Relaxed structures: Fm-3m CaF2(110) on C2/c Y2SiO5(20-1)

6 cells of CaF2(110) on 2 of Y2SiO5(20-1), with [1-1-2] along [010]; the film is strained by +0.9% and −4.9% in the plane and +2.2% along its normal. The learned potential PET-MAD placed the film on the substrate, for up to three pairs of terminations. DFT then relaxed up to 6 Å on each side of the interface, with the rest of the substrate held and the rest of the film rigid, and the same atoms of each slab alone.

The interface (60 Ca, 120 F, 120 O, 24 Si and 48 Y atoms), relaxed in r2SCAN+rVV10:
372
Lattice="6.704 0 0 0 17.875 0 0 0 53.76" pbc="T T F"
O 3.131 0.918 6.84
O 6.483 9.856 6.84
O 0.349 5.807 7.391
O 3.701 14.744 7.391
Y 4.958 5.235 7.778
O 4.934 7.508 7.796
Y 1.606 14.173 7.778
O 1.582 16.445 7.796
O 3.585 3.387 7.873
O 0.233 12.325 7.873
Si 2.755 1.951 7.992
Y 0.362 7.988 7.967
Si 6.107 10.889 7.992
Y 3.714 16.925 7.967
O 2.525 8.719 8.215
O 5.877 17.656 8.215
O 1.224 2.347 8.464
O 4.576 11.284 8.464
O 3.182 6.132 8.81
Si 3.66 7.705 8.787
O 6.534 15.07 8.81
Si 0.308 16.643 8.787
Y 5.622 1.935 8.859
Y 1.448 4.76 8.947
Y 2.27 10.873 8.859
Y 4.8 13.697 8.947
O 3.427 1.187 9.323
O 5.942 4.146 9.328
O 0.075 10.125 9.323
O 2.59 13.084 9.328
O 0.807 6.858 9.944
O 4.159 15.795 9.944
O 4.192 8.215 10.231
O 0.84 17.152 10.231
O 6.092 1.834 10.893
O 2.74 10.772 10.893
Y 1.714 1.258 11.037
Y 5.066 10.195 11.037
O 1.453 3.858 11.217
O 4.805 12.796 11.217
Si 0.591 7.222 11.497
Si 3.943 16.159 11.497
Y 5.89 4.036 11.563
Y 2.538 12.974 11.563
O 3.839 4.965 11.664
O 0.487 13.903 11.664
O 6.633 8.68 11.773
O 3.281 17.618 11.773
O 3.361 2.421 12.12
O 0.009 11.358 12.12
O 6.266 6.15 12.151
Y 4.201 7.116 12.239
O 2.914 15.087 12.151
Y 0.849 16.053 12.239
Si 2.741 3.924 12.254
Si 6.093 12.862 12.254
O 1.938 7.293 12.449
O 5.29 16.231 12.449
Y 5.062 0.92 12.641
Y 1.71 9.857 12.641
O 0.649 0.375 12.849
O 4.001 9.313 12.849
O 5.722 2.968 13.514
O 2.37 11.906 13.514
O 2.37 4.363 13.761
O 5.722 13.301 13.761
O 4.001 6.956 14.426
O 0.649 15.894 14.426
Y 1.71 6.412 14.634
Y 5.062 15.349 14.634
O 5.29 0.038 14.826
O 1.938 8.976 14.826
Y 0.849 0.216 15.037
Si 6.093 3.407 15.022
Y 4.201 9.153 15.037
Si 2.741 12.345 15.022
O 2.914 1.182 15.125
O 6.266 10.119 15.125
O 0.009 4.911 15.155
O 3.361 13.848 15.155
O 0.438 2.356 15.69
O 6.695 7.564 15.66
O 3.79 11.293 15.69
O 3.344 16.502 15.66
Si 3.963 0.131 15.793
Y 2.503 3.322 15.778
Si 0.611 9.068 15.793
Y 5.855 12.259 15.778
O 4.766 3.5 15.988
O 1.414 12.437 15.988
Y 4.994 6.064 16.18
Y 1.642 15.001 16.18
O 2.703 5.519 16.388
O 6.055 14.457 16.388
O 4.334 8.112 17.053
O 0.982 17.049 17.053
O 4.334 0.57 17.301
O 0.982 9.507 17.301
O 2.703 3.162 17.965
O 6.055 12.1 17.965
Y 4.994 2.618 18.174
Y 1.642 11.555 18.174
O 4.766 5.182 18.366
O 1.414 14.119 18.366
Y 2.503 5.36 18.576
Si 3.963 8.551 18.561
Y 5.855 14.297 18.576
Si 0.611 17.488 18.561
O 6.695 1.117 18.694
O 0.438 6.325 18.664
O 3.344 10.054 18.694
O 3.79 15.263 18.664
O 0.009 3.771 19.199
O 2.914 7.5 19.229
O 3.361 12.708 19.199
O 6.266 16.437 19.229
Si 6.093 5.274 19.332
Y 0.849 8.466 19.317
Si 2.741 14.212 19.332
Y 4.201 17.403 19.317
O 5.29 8.643 19.527
O 1.938 17.581 19.527
Y 1.71 2.27 19.72
Y 5.062 11.207 19.72
O 4.001 1.725 19.928
O 0.649 10.663 19.928
O 2.37 4.318 20.593
O 5.722 13.255 20.593
O 5.722 5.713 20.84
O 2.37 14.651 20.84
O 0.649 8.306 21.505
O 4.001 17.244 21.505
Y 5.062 7.761 21.713
Y 1.71 16.699 21.713
O 1.938 1.388 21.905
O 5.29 10.326 21.905
Y 4.238 1.506 22.128
O 6.287 2.568 22.134
Si 2.737 4.717 22.108
Y 0.848 10.5 22.121
Si 6.143 13.7 22.089
O 2.932 11.424 22.218
O 0.001 15.221 22.155
O 3.379 6.217 22.271
O 6.59 0.043 22.559
O 3.803 3.658 22.71
O 0.538 12.666 22.692
Si 0.581 1.489 22.835
Y 5.826 4.648 22.777
O 3.365 8.882 22.8
Y 2.606 13.589 22.815
Si 3.982 10.391 22.894
O 1.408 4.817 23.075
O 4.868 13.742 23.137
Y 1.646 7.376 23.239
Y 5.093 16.358 23.324
O 6.082 6.863 23.366
O 2.792 15.777 23.436
O 0.849 9.372 24.137
O 4.342 0.505 24.312
O 0.78 1.855 24.402
O 4.326 10.795 24.417
O 0.285 16.345 24.928
O 5.862 4.638 24.978
O 2.714 13.413 25.018
Y 1.467 3.951 25.29
O 1.326 6.507 25.437
Y 4.97 12.887 25.366
O 3.254 2.653 25.547
Y 5.791 6.818 25.468
Y 2.429 15.739 25.542
Si 0.53 9.902 25.632
O 4.664 15.44 25.611
Si 3.713 1.095 25.698
O 6.69 11.438 25.668
O 3.668 7.52 25.832
O 2.526 0.1 26.245
Si 6.19 15.624 26.161
O 6.181 8.881 26.373
Y 4.005 9.7 26.354
O 0.025 14.091 26.382
Y 0.377 0.913 26.478
O 1.884 10.071 26.509
Si 2.51 6.636 26.579
Y 4.957 3.759 26.713
O 2.973 5.06 26.747
Y 1.772 12.415 26.669
O 4.873 1.341 26.864
O 0.38 3.063 26.921
O 4.015 11.795 27.045
O 6.5 16.646 27.365
F 5.631 5.979 27.464
F 2.497 14.472 27.457
O 2.01 7.139 28.017
F 4.325 9.059 28.574
Ca 6.68 7.973 28.803
F 4.602 3.946 28.956
Ca 2.132 4.84 29.025
F 2.146 11.961 29.039
F 6.7 1.109 29.054
F 2.342 2.592 29.231
F 6.623 10.305 29.162
Ca 4.569 11.221 29.212
Ca 4.409 1.683 29.279
F 4.832 13.489 29.444
Ca 6.537 16.848 29.514
F 4.34 17.356 29.468
F 0.296 5.911 29.64
Ca 2.673 14.034 29.55
F 1.825 15.958 29.752
F 3.324 5.716 30.826
F 1.141 8.62 30.899
Ca 5.561 4.973 31.002
F 5.451 7.432 30.974
Ca 3.3 7.975 30.994
F 3.349 10.281 31.009
Ca 1.093 10.912 30.998
Ca 1.1 2.001 31.085
F 5.556 2.64 31.108
F 1.12 13.299 31.135
F 1.135 4.182 31.192
F 3.313 1.24 31.264
F 5.598 11.632 31.268
Ca 3.221 16.885 31.338
F 1.01 17.683 31.349
F 5.607 16.043 31.355
Ca 5.626 13.84 31.49
F 3.469 14.616 31.501
F 4.402 4.309 33.029
F 2.194 7.232 33.004
Ca 6.651 7.919 32.99
Ca 4.432 2.022 33.133
Ca 2.168 4.952 33.079
F 6.622 5.676 33.055
F 4.386 8.614 33.079
F 6.698 10.16 33.079
Ca 4.429 10.844 33.136
F 2.185 11.596 33.064
F 6.635 1.32 33.175
F 2.196 2.688 33.159
Ca 2.198 13.862 33.228
F 2.151 16.143 33.219
Ca 6.651 16.924 33.221
F 4.419 17.591 33.182
F 4.439 13.094 33.257
F 0.01 14.595 33.271
F 3.308 1.267 35.096
Ca 1.072 1.972 35.097
F 5.541 2.675 35.096
F 1.074 4.246 35.096
Ca 5.541 4.951 35.097
F 3.306 5.654 35.096
F 5.543 7.225 35.096
Ca 3.307 7.93 35.097
F 1.071 8.633 35.096
F 3.308 10.204 35.096
Ca 1.072 10.909 35.097
F 5.541 11.613 35.096
F 1.074 13.183 35.096
Ca 5.541 13.888 35.097
F 3.306 14.592 35.096
F 5.543 16.163 35.096
Ca 3.307 16.867 35.097
F 1.071 17.571 35.096
F 6.66 1.267 37.056
Ca 4.424 1.972 37.058
F 2.189 2.675 37.057
F 4.426 4.246 37.056
Ca 2.189 4.951 37.058
F 6.658 5.654 37.057
F 2.191 7.225 37.056
Ca 6.659 7.93 37.058
F 4.423 8.633 37.057
F 6.66 10.204 37.056
Ca 4.424 10.909 37.058
F 2.189 11.613 37.057
F 4.426 13.183 37.056
Ca 2.189 13.888 37.058
F 6.658 14.592 37.057
F 2.191 16.163 37.056
Ca 6.659 16.867 37.058
F 4.423 17.571 37.057
F 3.308 1.267 39.017
Ca 1.072 1.972 39.018
F 5.541 2.675 39.017
F 1.074 4.246 39.017
Ca 5.541 4.951 39.018
F 3.306 5.654 39.017
F 5.543 7.225 39.017
Ca 3.307 7.93 39.018
F 1.071 8.633 39.017
F 3.308 10.204 39.017
Ca 1.072 10.909 39.018
F 5.541 11.613 39.017
F 1.074 13.183 39.017
Ca 5.541 13.888 39.018
F 3.306 14.592 39.017
F 5.543 16.163 39.017
Ca 3.307 16.867 39.018
F 1.071 17.571 39.017
F 6.66 1.267 40.977
Ca 4.424 1.972 40.978
F 2.189 2.675 40.977
F 4.426 4.246 40.977
Ca 2.189 4.951 40.978
F 6.658 5.654 40.977
F 2.191 7.225 40.977
Ca 6.659 7.93 40.978
F 4.423 8.633 40.977
F 6.66 10.204 40.977
Ca 4.424 10.909 40.978
F 2.189 11.613 40.977
F 4.426 13.183 40.977
Ca 2.189 13.888 40.978
F 6.658 14.592 40.977
F 2.191 16.163 40.977
Ca 6.659 16.867 40.978
F 4.423 17.571 40.977
F 3.314 1.27 42.946
Ca 1.073 1.973 42.917
F 5.541 2.674 42.946
F 1.079 4.249 42.946
Ca 5.543 4.952 42.917
F 3.306 5.653 42.946
F 5.549 7.228 42.946
Ca 3.308 7.931 42.917
F 1.071 8.633 42.946
F 3.314 10.207 42.946
Ca 1.073 10.91 42.917
F 5.541 11.612 42.946
F 1.079 13.187 42.946
Ca 5.543 13.889 42.917
F 3.306 14.591 42.946
F 5.549 16.166 42.946
Ca 3.308 16.869 42.917
F 1.071 17.57 42.946
F 6.662 1.26 44.876
F 2.192 2.682 44.873
F 4.427 4.239 44.876
F 6.661 5.662 44.873
F 2.193 7.219 44.876
F 4.427 8.641 44.873
F 6.662 10.198 44.876
F 2.192 11.62 44.873
F 4.427 13.177 44.876
F 6.661 14.599 44.873
F 2.193 16.156 44.876
F 4.427 17.578 44.873
Ca 4.427 1.972 44.975
Ca 2.192 4.952 44.975
Ca 6.661 7.931 44.975
Ca 4.427 10.91 44.975
Ca 2.192 13.889 44.975
Ca 6.661 16.868 44.975
Ca 1.078 1.973 46.695
Ca 5.547 4.952 46.695
Ca 3.312 7.931 46.695
Ca 1.078 10.91 46.695
Ca 5.547 13.889 46.695
Ca 3.312 16.869 46.695
F 3.254 1.248 46.881
F 5.611 2.699 46.882
F 1.019 4.227 46.881
F 3.376 5.678 46.882
F 5.488 7.206 46.881
F 1.141 8.658 46.882
F 3.254 10.185 46.881
F 5.611 11.637 46.882
F 1.019 13.164 46.881
F 3.376 14.616 46.882
F 5.488 16.143 46.881
F 1.141 17.595 46.882

The strained slab of Fm-3m CaF2(110) alone (60 Ca and 120 F atoms), relaxed in r2SCAN+rVV10:
180
Lattice="6.704 0 0 0 17.875 0 0 0 30.72" pbc="T T F"
F 6.603 1.245 6.54
F 2.248 2.697 6.538
F 4.369 4.224 6.54
F 0.014 5.676 6.538
F 2.134 7.203 6.54
F 4.483 8.655 6.538
F 6.603 10.182 6.54
F 2.248 11.634 6.538
F 4.369 13.161 6.54
F 0.014 14.613 6.538
F 2.134 16.14 6.54
F 4.483 17.592 6.538
Ca 4.425 1.97 6.711
Ca 2.191 4.949 6.711
Ca 6.66 7.928 6.711
Ca 4.425 10.908 6.711
Ca 2.191 13.887 6.711
Ca 6.66 16.866 6.711
Ca 1.073 1.97 8.437
Ca 5.542 4.949 8.437
Ca 3.307 7.929 8.437
Ca 1.073 10.908 8.437
Ca 5.542 13.887 8.437
Ca 3.307 16.866 8.437
F 3.308 1.257 8.535
F 5.542 2.684 8.536
F 1.074 4.236 8.535
F 3.307 5.663 8.536
F 5.543 7.215 8.535
F 1.072 8.643 8.536
F 3.308 10.194 8.535
F 5.542 11.622 8.536
F 1.074 13.174 8.535
F 3.307 14.601 8.536
F 5.543 16.153 8.535
F 1.072 17.58 8.536
F 6.665 1.267 10.458
Ca 4.424 1.972 10.49
F 2.185 2.677 10.458
F 4.43 4.246 10.458
Ca 2.19 4.951 10.49
F 6.654 5.656 10.458
F 2.196 7.225 10.458
Ca 6.659 7.93 10.49
F 4.42 8.636 10.458
F 6.665 10.204 10.458
Ca 4.424 10.909 10.49
F 2.185 11.615 10.458
F 4.43 13.184 10.458
Ca 2.19 13.889 10.49
F 6.654 14.594 10.458
F 2.196 16.163 10.458
Ca 6.659 16.868 10.49
F 4.42 17.573 10.458
F 3.308 1.268 12.421
Ca 1.071 1.973 12.422
F 5.54 2.677 12.421
F 1.073 4.248 12.421
Ca 5.541 4.953 12.422
F 3.305 5.656 12.421
F 5.542 7.227 12.421
Ca 3.306 7.932 12.422
F 1.071 8.635 12.421
F 3.308 10.206 12.421
Ca 1.071 10.911 12.422
F 5.54 11.614 12.421
F 1.073 13.185 12.421
Ca 5.541 13.89 12.422
F 3.305 14.594 12.421
F 5.542 16.164 12.421
Ca 3.306 16.869 12.422
F 1.071 17.573 12.421
F 6.66 1.268 14.381
Ca 4.423 1.973 14.382
F 2.188 2.677 14.381
F 4.425 4.248 14.381
Ca 2.189 4.953 14.382
F 6.657 5.656 14.381
F 2.19 7.227 14.381
Ca 6.658 7.932 14.382
F 4.423 8.635 14.381
F 6.66 10.206 14.381
Ca 4.423 10.911 14.382
F 2.188 11.614 14.381
F 4.425 13.185 14.381
Ca 2.189 13.89 14.382
F 6.657 14.594 14.381
F 2.19 16.164 14.381
Ca 6.658 16.869 14.382
F 4.423 17.573 14.381
F 3.308 1.268 16.341
Ca 1.071 1.973 16.343
F 5.54 2.677 16.341
F 1.073 4.248 16.341
Ca 5.541 4.953 16.343
F 3.305 5.656 16.341
F 5.542 7.227 16.341
Ca 3.306 7.932 16.343
F 1.071 8.635 16.341
F 3.308 10.206 16.341
Ca 1.071 10.911 16.343
F 5.54 11.614 16.341
F 1.073 13.185 16.341
Ca 5.541 13.89 16.343
F 3.305 14.594 16.341
F 5.542 16.164 16.341
Ca 3.306 16.869 16.343
F 1.071 17.573 16.341
F 6.66 1.268 18.302
Ca 4.423 1.973 18.303
F 2.188 2.677 18.302
F 4.425 4.248 18.302
Ca 2.189 4.953 18.303
F 6.657 5.656 18.302
F 2.19 7.227 18.302
Ca 6.658 7.932 18.303
F 4.423 8.635 18.302
F 6.66 10.206 18.302
Ca 4.423 10.911 18.303
F 2.188 11.614 18.302
F 4.425 13.185 18.302
Ca 2.189 13.89 18.303
F 6.657 14.594 18.302
F 2.19 16.164 18.302
Ca 6.658 16.869 18.303
F 4.423 17.573 18.302
Ca 1.073 1.974 20.241
Ca 5.542 4.954 20.241
Ca 3.307 7.933 20.241
Ca 1.073 10.912 20.241
Ca 5.542 13.891 20.241
Ca 3.307 16.87 20.241
F 3.313 1.272 20.271
F 5.54 2.676 20.271
F 1.079 4.251 20.271
F 3.305 5.655 20.271
F 5.548 7.23 20.271
F 1.071 8.634 20.271
F 3.313 10.209 20.271
F 5.54 11.613 20.271
F 1.079 13.188 20.271
F 3.305 14.593 20.271
F 5.548 16.168 20.271
F 1.071 17.572 20.271
F 6.661 1.262 22.2
F 2.191 2.684 22.197
F 4.427 4.241 22.2
F 6.66 5.663 22.197
F 2.192 7.22 22.2
F 4.426 8.642 22.197
F 6.661 10.199 22.2
F 2.191 11.621 22.197
F 4.427 13.179 22.2
F 6.66 14.601 22.197
F 2.192 16.158 22.2
F 4.426 17.58 22.197
Ca 4.426 1.974 22.3
Ca 2.191 4.953 22.3
Ca 6.661 7.932 22.3
Ca 4.426 10.912 22.3
Ca 2.191 13.891 22.3
Ca 6.661 16.87 22.3
Ca 1.077 1.974 24.02
Ca 5.546 4.954 24.02
Ca 3.312 7.933 24.02
Ca 1.077 10.912 24.02
Ca 5.546 13.891 24.02
Ca 3.312 16.87 24.02
F 3.253 1.249 24.206
F 5.61 2.701 24.207
F 1.018 4.228 24.206
F 3.375 5.68 24.207
F 5.487 7.207 24.206
F 1.141 8.659 24.207
F 3.253 10.187 24.206
F 5.61 11.639 24.207
F 1.018 13.166 24.206
F 3.375 14.618 24.207
F 5.487 16.145 24.206
F 1.141 17.597 24.207
